Relaxed crystal structures

NiTe2 (P-3m1), relaxed in rev-vdW-DF2:
{"group": "P-3m1", "cell": {"a": 3.872, "c": 5.239}, "sites": [["Ni", "1a", 0, 0, 0], ["Te", "2d", "1/3", "2/3", 0.2508]]}

Hf3Se2 (I4/mmm), relaxed in r2SCAN+rVV10:
{"group": "I4/mmm", "cell": {"a": 3.542, "c": 16.819}, "sites": [["Hf", "2a", 0, 0, 0], ["Hf", "4e", 0, 0, 0.393], ["Se", "4e", 0, 0, 0.1692]]}
